Relaxed structures from a DFT study of an adlayer of (CH3)3CN on Si-terminated Mo3Si(110)

They can include metastable forms and reference structures, such as a clean host or a free molecule. Learned potentials proposed many of the starting structures, and made any amorphous part.

A slab (C28H63Mo48N7Si24), relaxed in rev-vdW-DF2 with the first 32 atoms held:
170
Lattice="11.9807 0 0 -3.9936 11.2955 0 0 0 25" pbc="T T F"
Si 5.99 0 6
Si 9.984 1.412 6
Si 1.997 2.824 6
Si 5.99 4.236 6
Si -1.997 5.648 6
Si 1.997 7.06 6
Si 5.99 8.472 6
Si -1.997 9.884 6
Mo 0.499 0.706 6.865
Mo 3.494 0.706 6.865
Mo -0.499 3.53 6.865
Mo 8.486 3.53 6.865
Mo 4.493 6.354 6.865
Mo 7.488 6.354 6.865
Mo 0.499 9.178 6.865
Mo 3.494 9.178 6.865
Mo 7.987 0.706 7.729
Mo 5.99 2.118 7.729
Mo 3.994 3.53 7.729
Mo 1.997 4.942 7.729
Mo 0 6.354 7.729
Mo -1.997 7.766 7.729
Mo 7.987 9.178 7.729
Mo 5.99 10.589 7.729
Mo 1.498 2.118 8.594
Mo 10.483 2.118 8.594
Mo 6.489 4.942 8.594
Mo 9.485 4.942 8.594
Mo 2.496 7.766 8.594
Mo 5.491 7.766 8.594
Mo -1.498 10.589 8.594
Mo 1.498 10.589 8.594
Si 0.001 0.019 9.415
Si 4 1.394 9.446
Si -0.022 4.207 9.438
Si 4.017 5.615 9.426
Si 7.984 2.833 9.473
Si 7.985 7.049 9.476
Si 0.025 8.491 9.468
Si 3.955 9.891 9.457
Mo 1.436 6.26 10.239
Mo 9.379 0.657 10.317
Mo 2.534 3.583 10.311
Mo -1.453 6.474 10.328
Mo 6.551 9.292 10.255
Mo 6.56 0.789 10.367
Mo 5.491 3.401 10.378
Mo -2.518 9.159 10.37
Mo 1.938 0.673 11.145
Mo 9.963 3.551 11.133
Mo 5.949 6.348 11.148
Mo 3.977 7.728 11.05
Mo -0.08 2.067 11.153
Mo 1.959 9.173 11.24
Mo -0.065 10.587 11.153
Mo 7.99 4.929 11.264
Mo 4.261 1.975 12.106
Mo 0.387 4.894 12.066
Mo 8.396 7.835 12.06
Mo 7.455 10.759 12.1
Mo 3.555 4.86 12.15
Mo -0.385 7.806 12.192
Mo 4.444 10.505 12.221
Si 2.086 6.864 12.515
Si 5.93 8.527 12.492
Si -1.989 5.668 12.623
Si 5.948 0.207 12.74
Si 9.652 1.476 12.736
Si 1.804 2.862 12.661
Si 5.938 4.116 12.777
N 6.837 5.634 12.999
N 2.587 9.916 13.214
Mo 7.253 2.165 13.521
Si -2.162 9.773 13.488
N 3.285 3.08 13.617
N 6.044 11.228 13.621
N -0.649 6.004 13.692
H 0.222 9.577 13.914
H 7.816 8.214 13.952
H 0.726 7.828 14.091
H 9.116 6.927 14.311
C 7.063 6.176 14.369
H 3.316 7.487 14.446
H -0.361 3.626 14.541
C 8.094 7.265 14.481
H 5.517 7.669 14.472
C 0.803 8.852 14.498
H 4.925 6.045 14.599
C 2.218 9.373 14.557
H 0.222 0.869 14.72
H 10.807 1.966 14.811
H 8.487 4.657 14.839
H 1.712 5.704 14.857
C 5.743 6.692 14.909
H 3.504 0.86 15.057
C 3.285 2.998 15.112
H 10.044 4.114 15.132
C -0.464 5.691 15.15
C 3.235 8.38 15.079
H 4.215 8.864 15.105
H 6.267 9.097 15.136
C 6.34 11.208 15.08
H 1.373 2.055 15.189
H 1.337 3.812 15.21
H 3.45 5.126 15.247
N -1.998 9.724 15.151
H 7.945 9.745 15.169
C 11.272 1.082 15.263
H 5.038 1.754 15.293
N 7.168 2.273 15.319
C -0.863 4.232 15.301
H 6.855 4.296 15.348
C 7.578 5.095 15.264
H 1.19 11.057 15.39
H 2.936 11.221 15.399
H 4.989 4.26 15.464
H 8.119 7.647 15.505
H 0.325 8.813 15.471
C 6.919 9.89 15.506
C 2.127 10.517 15.54
H 8.493 0.861 15.642
C 3.978 1.725 15.551
C 1.859 2.945 15.585
C 0.973 5.949 15.627
C 3.922 4.242 15.687
H -1.357 7.569 15.751
H 1.106 6.994 15.913
C 9.147 0.067 15.984
H 5.757 6.801 16.007
C -1.323 6.525 16.085
H 2.976 8.06 16.101
H 4.597 10.424 16.051
H 9.638 6.149 16.173
H 11.485 1.32 16.309
H -0.631 3.848 16.305
H 7.792 5.511 16.257
H 1.803 0.719 16.457
H 1.173 5.352 16.527
H 3.871 1.596 16.64
H 9.422 2.466 16.587
H 6.889 9.834 16.602
C -1.976 9.854 16.633
H 2.145 10.127 16.565
H 1.789 2.932 16.686
C 7.225 2.42 16.837
H 3.783 4.298 16.777
H 0.077 10.578 16.929
H 9.519 0.299 16.992
H 8.219 8.536 17.03
H 6.241 4.435 17.125
H -0.877 6.483 17.092
H -3.618 11.202 17.139
C -2.528 11.214 17.106
C 8.65 2.885 17.232
H 8.738 3.976 17.195
H -0.078 8.81 17.159
C -0.573 9.78 17.29
H 7.516 0.278 17.465
H 5.83 0.839 17.453
H 5.228 3.032 17.535
C 6.249 3.422 17.521
C -2.797 8.802 17.464
C 6.868 1.133 17.636
H -2.24 7.886 17.662
H 1.815 0.13 18.13
H 8.858 2.572 18.267
H -3.011 9.257 18.444
H -0.702 9.916 18.375
H 6.583 3.491 18.568
H 6.949 1.394 18.701

A slab (C28H63Mo48N7Si24), relaxed in rev-vdW-DF2 with the first 32 atoms held:
170
Lattice="11.9807 0 0 -3.9936 11.2955 0 0 0 25" pbc="T T F"
Si 5.99 0 6
Si 9.984 1.412 6
Si 1.997 2.824 6
Si 5.99 4.236 6
Si -1.997 5.648 6
Si 1.997 7.06 6
Si 5.99 8.472 6
Si -1.997 9.884 6
Mo 0.499 0.706 6.865
Mo 3.494 0.706 6.865
Mo -0.499 3.53 6.865
Mo 8.486 3.53 6.865
Mo 4.493 6.354 6.865
Mo 7.488 6.354 6.865
Mo 0.499 9.178 6.865
Mo 3.494 9.178 6.865
Mo 7.987 0.706 7.729
Mo 5.99 2.118 7.729
Mo 3.994 3.53 7.729
Mo 1.997 4.942 7.729
Mo 0 6.354 7.729
Mo -1.997 7.766 7.729
Mo 7.987 9.178 7.729
Mo 5.99 10.589 7.729
Mo 1.498 2.118 8.594
Mo 10.483 2.118 8.594
Mo 6.489 4.942 8.594
Mo 9.485 4.942 8.594
Mo 2.496 7.766 8.594
Mo 5.491 7.766 8.594
Mo -1.498 10.589 8.594
Mo 1.498 10.589 8.594
Si 0.023 0.024 9.445
Si 8.019 2.874 9.446
Si 7.994 7.074 9.44
Si 3.972 1.388 9.474
Si -0.011 4.229 9.457
Si 4.009 5.684 9.451
Si -0.015 8.519 9.467
Si 4.035 9.873 9.452
Mo 6.523 0.823 10.21
Mo -1.491 6.453 10.249
Mo 6.598 9.271 10.231
Mo 5.37 3.458 10.288
Mo 2.614 3.617 10.322
Mo 1.458 6.304 10.313
Mo -2.589 9.126 10.338
Mo 9.465 0.659 10.399
Mo 2.036 9.245 11.043
Mo 0.005 2.137 11.117
Mo 8.009 5.005 11.15
Mo 6.04 6.34 11.129
Mo 1.992 0.697 11.174
Mo 10.018 3.536 11.335
Mo 4 7.717 11.261
Mo 0.012 10.634 11.359
Mo 7.465 2.29 11.964
Mo 0.491 4.867 12.096
Mo -0.448 7.855 12.079
Mo 4.392 10.385 12.069
Mo 3.553 5.037 12.236
Mo 7.58 10.699 12.237
Si 6.249 8.476 12.484
Si 6.128 0.198 12.571
Si 2.163 2.764 12.65
Si 5.906 4.197 12.639
Si -1.842 5.761 12.656
Si 1.825 7.187 12.665
Si -2.26 9.684 12.76
Si 9.942 1.201 12.88
Mo 4.585 2.087 13.204
N 9.115 2.691 13.23
Mo 8.496 7.528 13.237
N -0.571 9.673 13.222
N 3.357 7.01 13.445
N 1.866 4.269 13.553
H 3.357 9.469 13.618
N 10.603 0.155 14.09
H 1.753 9.314 14.235
H 5.953 7.027 14.324
H 5.054 9.534 14.291
H 7.078 4.317 14.539
H 8.609 5.178 14.508
C 4.027 9.199 14.465
H 0.165 7.58 14.643
C 8.828 3.022 14.656
C 3.884 7.673 14.709
C -0.236 9.684 14.676
H 1.467 11.032 14.681
H 6.908 2.079 14.787
H 0.442 2.58 14.789
H 6.546 9.046 14.824
H 8.242 0.93 14.909
H -1.217 3.857 14.938
C 8.108 4.31 14.925
H -0.153 5.305 14.904
C 1.208 9.99 14.894
H 2.913 0.349 14.996
N 4.616 1.925 14.99
C 1.738 4.264 15.028
N 8.514 7.337 15.016
H 3.471 5.432 15.094
C 5.196 7.032 15.114
H -1.472 7.972 15.139
C 7.914 1.934 15.191
H 10.673 2.128 15.239
C -0.436 8.286 15.229
H -2.2 10.277 15.242
H 2.084 2.17 15.303
H 3.646 9.784 15.304
C 1.27 2.892 15.428
C 10.152 3.069 15.38
H 3.768 3.738 15.367
H 5.061 5.991 15.419
H 1.215 6.304 15.351
H 8.118 9.459 15.39
C -1.173 10.627 15.386
H 0.761 0.616 15.54
C 0.771 5.324 15.49
C 3.096 4.554 15.601
C 7.061 9.613 15.589
C 6.742 11.081 15.563
H -1.85 5.603 15.711
H 1.984 7.899 15.857
H 1.494 9.778 15.927
H 5.746 3.946 15.959
H 8.051 4.409 16.011
C 3.021 7.611 16.009
H 5.588 7.582 15.968
C -0.044 0.457 16.252
H 7.87 2.011 16.28
H -0.112 8.242 16.28
H 4.643 10.853 16.343
H 6.492 0.494 16.395
C 4.848 1.999 16.476
H 0.944 2.876 16.476
H 10.038 3.259 16.458
H 3.05 6.646 16.509
C 8.716 7.087 16.489
H -0.972 10.627 16.467
C 9.596 0.015 16.591
H 0.541 5.195 16.559
H 6.908 5.796 16.592
H 6.806 9.183 16.561
H -0.311 1.402 16.729
H 3.062 4.73 16.686
C -2.097 6.078 16.655
H 3.463 8.337 16.711
H 9.443 1.068 16.828
C 5.594 3.321 16.841
C 5.657 0.796 17.028
H -1.197 6.581 17.02
H -2.036 8.88 16.978
H -3.672 11.086 17.048
H 2.912 1.12 17.131
C 7.449 6.531 17.187
H 1.01 11.227 17.188
H 2.979 2.884 17.294
H 6.575 3.121 17.286
C 3.563 1.968 17.351
H 9.625 5.295 17.381
C -2.855 8.291 17.389
H 6.753 7.336 17.451
H 5.956 10.832 17.519
H 5.014 3.903 17.571
H 8.297 8.959 17.635
H 6.057 1.088 18.011
H 7.761 6.058 18.131
H -2.505 7.853 18.337
H 3.906 1.865 18.393

A slab (C32H72Mo48N8Si24), relaxed in rev-vdW-DF2 with the first 32 atoms held:
184
Lattice="11.9807 0 0 -3.9936 11.2955 0 0 0 25" pbc="T T F"
Si 5.99 0 6
Si 9.984 1.412 6
Si 1.997 2.824 6
Si 5.99 4.236 6
Si -1.997 5.648 6
Si 1.997 7.06 6
Si 5.99 8.472 6
Si -1.997 9.884 6
Mo 0.499 0.706 6.865
Mo 3.494 0.706 6.865
Mo -0.499 3.53 6.865
Mo 8.486 3.53 6.865
Mo 4.493 6.354 6.865
Mo 7.488 6.354 6.865
Mo 0.499 9.178 6.865
Mo 3.494 9.178 6.865
Mo 7.987 0.706 7.729
Mo 5.99 2.118 7.729
Mo 3.994 3.53 7.729
Mo 1.997 4.942 7.729
Mo 0 6.354 7.729
Mo -1.997 7.766 7.729
Mo 7.987 9.178 7.729
Mo 5.99 10.589 7.729
Mo 1.498 2.118 8.594
Mo 10.483 2.118 8.594
Mo 6.489 4.942 8.594
Mo 9.485 4.942 8.594
Mo 2.496 7.766 8.594
Mo 5.491 7.766 8.594
Mo -1.498 10.589 8.594
Mo 1.498 10.589 8.594
Si 0.023 0.055 9.444
Si 8.007 2.876 9.443
Si 4.016 5.703 9.444
Si 0.02 8.523 9.443
Si 4.007 1.402 9.466
Si 0.012 4.226 9.462
Si 8 7.05 9.466
Si 4.006 9.874 9.462
Mo 6.557 0.777 10.243
Mo 2.571 3.601 10.239
Mo -1.43 6.425 10.243
Mo 6.564 9.249 10.238
Mo 9.398 0.618 10.284
Mo 5.408 3.447 10.285
Mo 1.411 6.266 10.284
Mo -2.579 9.095 10.285
Mo 2.033 0.782 11.107
Mo 10.012 3.599 11.094
Mo 6.026 6.43 11.107
Mo 2.025 9.246 11.094
Mo -0.025 2.249 11.32
Mo 7.965 5.073 11.335
Mo 3.969 7.897 11.32
Mo -0.022 10.721 11.335
Mo 7.528 2.288 11.989
Mo 3.538 5.115 11.989
Mo -0.459 7.936 11.988
Mo 7.532 10.763 11.989
Si 9.752 1.311 12.645
Si 1.764 6.959 12.645
Si 5.925 0.438 12.688
Si 1.919 3.279 12.667
Si 5.755 4.13 12.651
Si -2.062 6.086 12.688
Si 5.912 8.927 12.667
Si -2.232 9.778 12.651
N 11.435 1.246 13.187
N 7.438 4.063 13.197
N 3.448 6.894 13.187
N -0.549 9.711 13.197
Mo 4.157 2.358 13.353
Mo 0.178 5.22 13.415
Mo 8.15 8.006 13.352
Mo 4.171 10.868 13.416
H 1.968 0.732 14.068
H 9.967 3.631 14.061
H 5.962 6.38 14.068
H 1.98 9.279 14.061
H 9.029 2.164 14.523
H 1.042 7.812 14.524
C -0.058 1.191 14.589
C 7.921 3.971 14.599
H 4.963 4.968 14.586
C 3.936 6.839 14.589
C -0.066 9.619 14.598
H -3.024 10.616 14.587
C 9.21 3.22 14.737
C 1.223 8.868 14.736
C 1.192 0.378 14.755
C 5.186 6.026 14.755
H 1.255 2.876 14.925
H -0.473 3.291 14.866
H 5.248 8.524 14.925
H 3.521 8.939 14.866
H 5.152 0.055 14.984
H 3.418 0.383 15.021
H 9.146 5.702 14.984
H 7.412 6.031 15.02
H 6.876 2.164 15.093
N 4.055 2.465 15.135
H 2.775 5.128 15.137
H -1.111 7.811 15.092
N 8.049 8.113 15.134
H 6.768 10.776 15.138
C 0.242 2.539 15.175
N 0.107 5.393 15.194
C 4.235 8.187 15.175
N 4.1 11.042 15.195
H 5.913 3.63 15.294
C 8.165 5.296 15.255
H -2.074 9.277 15.294
C 0.178 10.943 15.256
C 10.888 0.525 15.447
H 9.925 1.011 15.383
C 6.907 3.215 15.407
C 2.901 6.172 15.446
H 1.938 6.658 15.382
C -1.08 8.862 15.407
H 1.536 0.473 15.786
H 9.556 3.289 15.77
H 5.53 6.121 15.786
H 1.57 8.938 15.77
H 0.182 2.461 16.266
H 8.157 5.134 16.34
H 4.175 8.109 16.266
H 0.17 10.781 16.34
H 5.894 1.221 16.439
H 1.868 4.007 16.432
H -2.093 6.868 16.438
H 5.862 9.655 16.433
H 11.224 0.582 16.488
H 7.192 3.286 16.461
H 3.237 6.229 16.488
H -0.794 8.933 16.46
C 4.095 2.452 16.637
C 8.088 8.1 16.637
C 0.155 5.345 16.693
C 4.149 10.993 16.694
H 1.897 2.178 16.845
H 3.726 4.616 16.785
H 9.959 4.979 16.788
H 5.891 7.825 16.844
H 7.72 10.264 16.785
H 1.972 10.626 16.788
H 7.59 1.795 17.145
H 5.385 4.157 17.127
H -0.398 7.442 17.145
H -2.602 9.805 17.126
H 2.853 0.736 17.189
H 9.326 1.495 17.153
C 5.242 1.598 17.219
H -1.037 3.579 17.207
C 4.34 3.856 17.235
C 1.331 4.502 17.233
H 6.847 6.384 17.189
H 1.338 7.143 17.151
C 9.235 7.246 17.218
H 2.957 9.227 17.208
C 8.334 9.504 17.235
C 5.324 10.15 17.234
C 2.827 1.827 17.271
C -1.109 4.67 17.277
C 6.82 7.476 17.27
C 2.885 10.318 17.278
C 8.346 1.067 17.386
C 0.359 6.714 17.385
H 4.853 0.746 17.786
H 2.038 5.123 17.79
H 8.846 6.395 17.786
H 6.031 10.771 17.791
H 5.839 2.194 17.919
H 0.962 3.739 17.93
H -2.148 7.842 17.918
H 4.955 9.386 17.93
H 2.832 2.072 18.344
H 4.12 3.814 18.313
H -1.178 4.923 18.347
H 6.825 7.72 18.344
H 8.114 9.462 18.313
H 2.815 10.571 18.347
H 8.317 0.888 18.472
H 0.33 6.535 18.471

A slab (C32H72Mo48N8Si24), relaxed in rev-vdW-DF2 with the first 32 atoms held:
184
Lattice="11.9807 0 0 -3.9936 11.2955 0 0 0 25" pbc="T T F"
Si 5.99 0 6
Si 9.984 1.412 6
Si 1.997 2.824 6
Si 5.99 4.236 6
Si -1.997 5.648 6
Si 1.997 7.06 6
Si 5.99 8.472 6
Si -1.997 9.884 6
Mo 0.499 0.706 6.865
Mo 3.494 0.706 6.865
Mo -0.499 3.53 6.865
Mo 8.486 3.53 6.865
Mo 4.493 6.354 6.865
Mo 7.488 6.354 6.865
Mo 0.499 9.178 6.865
Mo 3.494 9.178 6.865
Mo 7.987 0.706 7.729
Mo 5.99 2.118 7.729
Mo 3.994 3.53 7.729
Mo 1.997 4.942 7.729
Mo 0 6.354 7.729
Mo -1.997 7.766 7.729
Mo 7.987 9.178 7.729
Mo 5.99 10.589 7.729
Mo 1.498 2.118 8.594
Mo 10.483 2.118 8.594
Mo 6.489 4.942 8.594
Mo 9.485 4.942 8.594
Mo 2.496 7.766 8.594
Mo 5.491 7.766 8.594
Mo -1.498 10.589 8.594
Mo 1.498 10.589 8.594
Si 8.008 2.888 9.426
Si 0.016 4.258 9.428
Si 4.03 5.699 9.444
Si 3.994 9.847 9.448
Si 0.066 0.041 9.464
Si 3.971 1.373 9.522
Si 8.024 7.096 9.476
Si 0.022 8.537 9.459
Mo 9.392 0.592 10.194
Mo 6.558 0.771 10.21
Mo 2.574 3.59 10.225
Mo -1.421 6.433 10.235
Mo 6.556 9.267 10.249
Mo 5.405 3.414 10.276
Mo 1.452 6.276 10.279
Mo -2.53 9.141 10.429
Mo -0.021 2.247 11.125
Mo 10.042 3.596 11.118
Mo 6.069 6.396 11.098
Mo 2.08 9.239 11.13
Mo 7.991 5.047 11.302
Mo 4.019 7.859 11.33
Mo 2.014 0.8 11.425
Mo -0.005 10.672 11.364
Mo 7.563 2.239 11.941
Mo 3.604 5.036 11.986
Mo -0.388 7.869 11.997
Mo 7.456 10.783 11.998
Si 9.844 1.352 12.477
Si 6.02 0.355 12.639
Si 2.068 3.155 12.671
Si 5.813 4.033 12.663
Si -1.987 6.014 12.651
Si 1.845 6.903 12.651
Si 6.043 8.78 12.687
Si -2.179 9.767 12.9
N 7.532 4 13.142
Mo 0.277 5.012 13.168
N 3.54 6.815 13.184
N -0.436 9.616 13.216
Mo 4.358 10.748 13.176
N 1.171 0.076 13.292
Mo 8.31 7.906 13.412
Mo 4.277 2.288 13.565
H -0.35 2.238 13.755
H 10.167 3.507 14.038
H 6.106 6.359 13.991
H 2.191 9.173 14.069
H 9.236 2.012 14.48
C 8.09 3.866 14.514
H 5.225 4.88 14.541
H 6.629 11.162 14.498
H 3.735 0.341 14.619
C 0.698 0.559 14.64
C 0.237 1.984 14.636
C 4.049 6.666 14.575
H 1.253 7.717 14.58
C 0.134 9.551 14.589
H 1.086 2.669 14.689
C 9.371 3.087 14.655
C 5.368 5.952 14.69
C 1.416 8.789 14.741
H 3.056 4.81 14.938
N 0.145 4.895 14.947
H 9.362 5.569 14.89
H 1.463 11.226 14.896
H 6.95 2.136 15.013
H 7.623 5.919 14.961
H 5.274 8.364 15.032
N 4.327 10.77 14.959
H -0.9 7.771 15.138
H 3.557 8.717 15.108
C 0.426 10.938 15.104
C 7.516 11.03 15.118
C 8.379 5.178 15.174
N 8.29 7.971 15.206
H 7.751 9.969 15.156
H 6.114 3.654 15.334
C 3.062 5.83 15.34
H 2.054 6.226 15.268
C 4.293 7.957 15.301
N 4.239 2.493 15.363
C 7.08 3.167 15.361
H -1.856 9.202 15.403
H -0.387 2.165 15.517
C -0.842 8.815 15.471
H 2.474 1.291 15.6
H 9.675 3.182 15.694
H 5.736 6.083 15.709
C 1.715 0.526 15.754
H 1.737 8.894 15.781
H -1.815 10.854 15.895
H 11.262 0.095 16.12
H 2.207 3.828 16.203
H 0.273 11.013 16.187
H 8.397 5.012 16.257
H 6.198 9.501 16.296
H 6.18 1.201 16.381
H 7.432 3.193 16.394
C 0.243 4.819 16.435
H 3.365 5.806 16.389
H -1.889 6.552 16.369
H 0.312 7.03 16.449
H 4.3 7.725 16.374
H -0.496 8.862 16.512
C 4.42 10.789 16.451
H 9.803 1.148 16.641
H 8.125 1.662 16.552
H 1.18 0.763 16.684
C 8.376 7.891 16.711
H 2.216 10.643 16.697
C 8.78 0.902 16.942
C 4.456 2.469 16.87
H 0.933 2.825 16.887
C 1.337 3.837 16.857
H 5.359 4.491 16.916
H 6.196 7.585 16.874
H -1.067 3.149 17.017
H 10.049 4.698 16.951
C 0.575 6.196 17.092
C 5.526 9.893 17.053
C 5.71 1.646 17.249
C -0.983 4.229 17.183
H 7.147 6.125 17.174
C -2.4 7.046 17.19
H 3.104 9.195 17.172
C 3.133 10.288 17.151
H 1.639 6.28 17.331
C 7.117 7.211 17.306
H -2.404 9.646 17.294
H 7.85 9.996 17.3
C 4.644 3.882 17.475
C 8.588 9.226 17.482
H 3.336 0.704 17.601
H 3.703 4.426 17.557
H 5.1 9.056 17.612
H 2.384 2.191 17.713
H -1.667 7.668 17.711
C 3.383 1.785 17.77
H 6.452 2.26 17.773
H 6.108 10.479 17.774
H 5.434 0.838 17.933
H 1.649 4.101 17.878
H 9.242 6.287 17.906
H 8.734 0.918 18.043
H 0.023 6.302 18.034
H 3.161 10.631 18.196
H -0.792 4.361 18.259
H 7.094 7.406 18.389
H 5.037 3.758 18.496
H 8.55 8.967 18.552
H 3.74 1.931 18.801

A slab (C32H72Mo48N8Si24), relaxed in rev-vdW-DF2 with the first 32 atoms held:
184
Lattice="11.9807 0 0 -3.9936 11.2955 0 0 0 25" pbc="T T F"
Si 5.99 0 6
Si 9.984 1.412 6
Si 1.997 2.824 6
Si 5.99 4.236 6
Si -1.997 5.648 6
Si 1.997 7.06 6
Si 5.99 8.472 6
Si -1.997 9.884 6
Mo 0.499 0.706 6.865
Mo 3.494 0.706 6.865
Mo -0.499 3.53 6.865
Mo 8.486 3.53 6.865
Mo 4.493 6.354 6.865
Mo 7.488 6.354 6.865
Mo 0.499 9.178 6.865
Mo 3.494 9.178 6.865
Mo 7.987 0.706 7.729
Mo 5.99 2.118 7.729
Mo 3.994 3.53 7.729
Mo 1.997 4.942 7.729
Mo 0 6.354 7.729
Mo -1.997 7.766 7.729
Mo 7.987 9.178 7.729
Mo 5.99 10.589 7.729
Mo 1.498 2.118 8.594
Mo 10.483 2.118 8.594
Mo 6.489 4.942 8.594
Mo 9.485 4.942 8.594
Mo 2.496 7.766 8.594
Mo 5.491 7.766 8.594
Mo -1.498 10.589 8.594
Mo 1.498 10.589 8.594
Si 8.017 2.882 9.446
Si 4.013 5.696 9.44
Si 0.021 0.05 9.453
Si 4.003 1.398 9.459
Si 0.013 4.222 9.477
Si 8.001 7.059 9.454
Si 0.026 8.534 9.452
Si 4.013 9.877 9.479
Mo 6.575 0.776 10.222
Mo 2.554 3.602 10.245
Mo -1.414 6.431 10.224
Mo 6.55 9.255 10.25
Mo 9.423 0.635 10.296
Mo 5.402 3.43 10.275
Mo 1.423 6.276 10.283
Mo -2.585 9.093 10.298
Mo 2.025 0.769 11.092
Mo 10.043 3.61 11.13
Mo 6.024 6.415 11.079
Mo 2.05 9.263 11.133
Mo 7.973 5.064 11.281
Mo -0.031 10.704 11.304
Mo -0.01 2.239 11.383
Mo 3.982 7.887 11.351
Mo 7.544 2.275 11.984
Mo 3.545 5.095 11.982
Mo -0.448 7.927 12.001
Mo 7.534 10.741 12.022
Si 5.934 0.432 12.628
Si 5.779 4.144 12.623
Si -2.055 6.086 12.625
Si 9.758 1.296 12.686
Si 1.993 3.213 12.709
Si 1.766 6.929 12.655
Si 5.988 8.827 12.703
Si -2.25 9.742 12.681
N 7.468 4.069 13.139
N 3.448 6.859 13.203
N -0.549 9.717 13.176
Mo 4.187 10.738 13.238
N 11.43 1.242 13.258
Mo 0.179 5.087 13.265
Mo 4.254 2.415 13.463
Mo 8.205 7.998 13.537
H 1.823 0.244 13.905
H 5.962 6.495 14.013
H 10.061 3.575 14.056
H 1.94 9.144 14.118
C 7.985 4.059 14.519
H 5.141 4.969 14.505
H 9.05 2.195 14.647
H 7.553 6.145 14.627
C 3.923 6.707 14.602
H 0.869 7.781 14.618
C -0.066 9.714 14.581
H 3.636 0.535 14.651
C 1.425 0.824 14.741
C -0.057 1.043 14.655
H 1.964 1.778 14.743
C 9.242 3.273 14.717
C 5.256 6.035 14.711
H 5.35 0.038 14.848
C 1.13 8.831 14.787
H 9.3 5.75 14.865
H 7.48 10.208 14.859
H 2.972 4.816 15.005
N 0.019 5.122 15.048
C 8.266 5.436 15.048
N 4.051 10.752 15.018
H 10.114 0.013 15.091
H 6.782 2.396 15.123
H 5.042 8.479 15.071
C 0.312 11.082 15.07
N 4.213 2.651 15.239
H 1.926 6.226 15.203
H -1.395 8.162 15.214
H 3.295 8.693 15.187
H 0.018 3.126 15.257
C 2.936 5.857 15.348
C 4.099 7.995 15.347
N 8.119 8.217 15.314
C 7.189 11.179 15.258
C 6.99 3.421 15.448
H -2.069 9.776 15.393
H 6.051 3.954 15.489
C -1.153 9.195 15.481
C -0.297 2.158 15.641
H 1.647 0.318 15.684
H 9.545 3.481 15.74
H 5.635 6.138 15.73
H 1.45 8.92 15.826
H 10.648 2.182 15.946
H 8.109 5.457 16.13
H 0.192 11.124 16.156
H 7.388 11.2 16.329
H 5.91 1.173 16.444
H 7.874 1.675 16.428
H 1.874 3.997 16.378
H 3.185 5.904 16.41
H 4.14 7.74 16.413
H 5.952 9.632 16.447
H 0.279 1.909 16.541
H 7.424 3.427 16.455
H -2.15 6.767 16.472
H -0.226 7.373 16.471
H -0.801 9.244 16.521
C 4.088 10.797 16.517
C 0.056 5.198 16.551
C 4.261 2.58 16.735
H 9.493 1.11 16.832
H 2.096 2.161 16.832
C 8.172 8.142 16.811
H 1.877 10.657 16.809
H 9.828 4.99 16.884
H 1.396 6.89 16.941
H 6.019 7.672 16.874
C 8.425 0.928 16.974
C 0.336 6.64 17.029
H 5.256 4.521 17.106
H 3.101 0.777 17.246
C 5.47 1.764 17.239
C 1.192 4.345 17.151
H 2.774 9.19 17.213
C 5.194 9.935 17.163
H -2.828 10.088 17.226
C 2.807 10.285 17.221
C 3.017 1.867 17.318
H -1.201 3.557 17.29
C -1.203 4.649 17.279
H 7.055 6.315 17.326
C -2.582 7.342 17.282
C 6.937 7.404 17.384
C 4.411 3.933 17.477
H 3.518 4.544 17.455
H 4.786 9.044 17.646
C 8.335 9.47 17.611
H 6.247 2.409 17.656
H 0.802 3.478 17.689
H -1.807 7.996 17.684
H 7.437 10.071 17.689
H 1.75 4.943 17.882
H 8.21 1.029 18.049
H 5.147 1.09 18.044
H 5.667 10.526 17.958
H 0.069 6.718 18.094
H 9.103 6.66 18.091
H -1.136 4.976 18.328
H 2.866 10.598 18.274
H 2.944 2.119 18.388
H 6.835 7.66 18.45
H 4.615 3.691 18.533
H 8.604 9.17 18.636
